Relaxed point defects in ScPd4Au3 (I4/mmm)

Each is one defect in a periodic cell, named by the atoms that it adds and removes. Nearby atoms may have rearranged, and its site needn't be the most stable one. Unless it was free, the lattice is the bulk crystal's, which may come from another functional.

One interstitial H atom (Au12HPd16Sc4), relaxed in r2SCAN with the lattice free:
33
Lattice="-2.0626 2.0616 7.7255 -6.1685 -2.0507 -7.7233 -2.0517 -6.1698 7.7244" pbc="T T T"
H -6.411 -2.276 -5.716
Au -6.158 -2.038 -3.733
Pd -6.169 -4.119 -1.889
Pd -4.101 -2.05 -1.882
Au -6.164 -6.161 0
Sc -4.112 -4.11 -0.004
Au -6.178 -2.054 -0.009
Au -2.059 -2.056 0.006
Sc -4.125 0.004 0.003
Pd -8.227 -6.169 1.889
Pd -6.181 -4.103 1.886
Pd -4.125 -2.052 1.886
Pd -8.222 -2.035 1.916
Pd -6.184 0.009 1.889
Pd -2.055 0.015 1.916
Au -6.161 -6.157 3.813
Au -6.161 -2.054 3.838
Au -2.074 -2.067 3.824
Au -8.227 -4.104 3.887
Au -4.118 -4.111 3.893
Au -4.124 0.007 3.887
Pd -4.128 -6.171 5.818
Pd -8.207 -6.148 5.829
Pd -6.173 -4.106 5.826
Pd -2.056 -4.094 5.815
Pd -4.118 -2.05 5.83
Pd -2.077 -0.011 5.828
Au -4.12 -4.111 7.714
Sc -2.064 -2.064 7.724
Pd -6.171 -4.114 9.611
Pd -4.118 -2.057 9.611
Au -4.123 -4.095 11.564
Sc -4.109 -4.096 15.314
